Relaxed structures from a DFT study of gaseous Mg(OH)2; name: dihydroxomagnesium

They can include metastable forms and fragments. An ion may have rearranged or come apart. Learned potentials proposed many of the starting structures.

The neutral form of Mg(OH)2 (2 H, 1 Mg and 2 O atoms, singlet), relaxed in ωB97X-D3(BJ):
5
pbc="F F F"
Mg -0.006 0 -0.001
O 0.017 -1.745 -0.264
H 0.094 -2.611 -0.641
O -0.054 1.746 0.259
H -0.05 2.611 0.646

The cation of Mg(OH)2 (2 H, 1 Mg and 2 O atoms, charge +1, doublet), relaxed in ωB97X-D3(BJ):
5
pbc="F F F"
Mg -1.339 -0.001 0.474
O -0.287 -0.808 -0.795
H 0.488 -1.381 -0.771
O 0.274 0.81 0.8
H 0.863 1.38 0.291

The anion of Mg(OH)2 (2 H, 1 Mg and 2 O atoms, charge -1, doublet), relaxed in ωB97X-D3(BJ):
5
pbc="F F F"
Mg 0.383 0.018 0.19
O -0.062 -1.637 -0.562
H 0.54 -2.378 -0.499
O -0.607 1.606 0.225
H -0.255 2.39 0.646
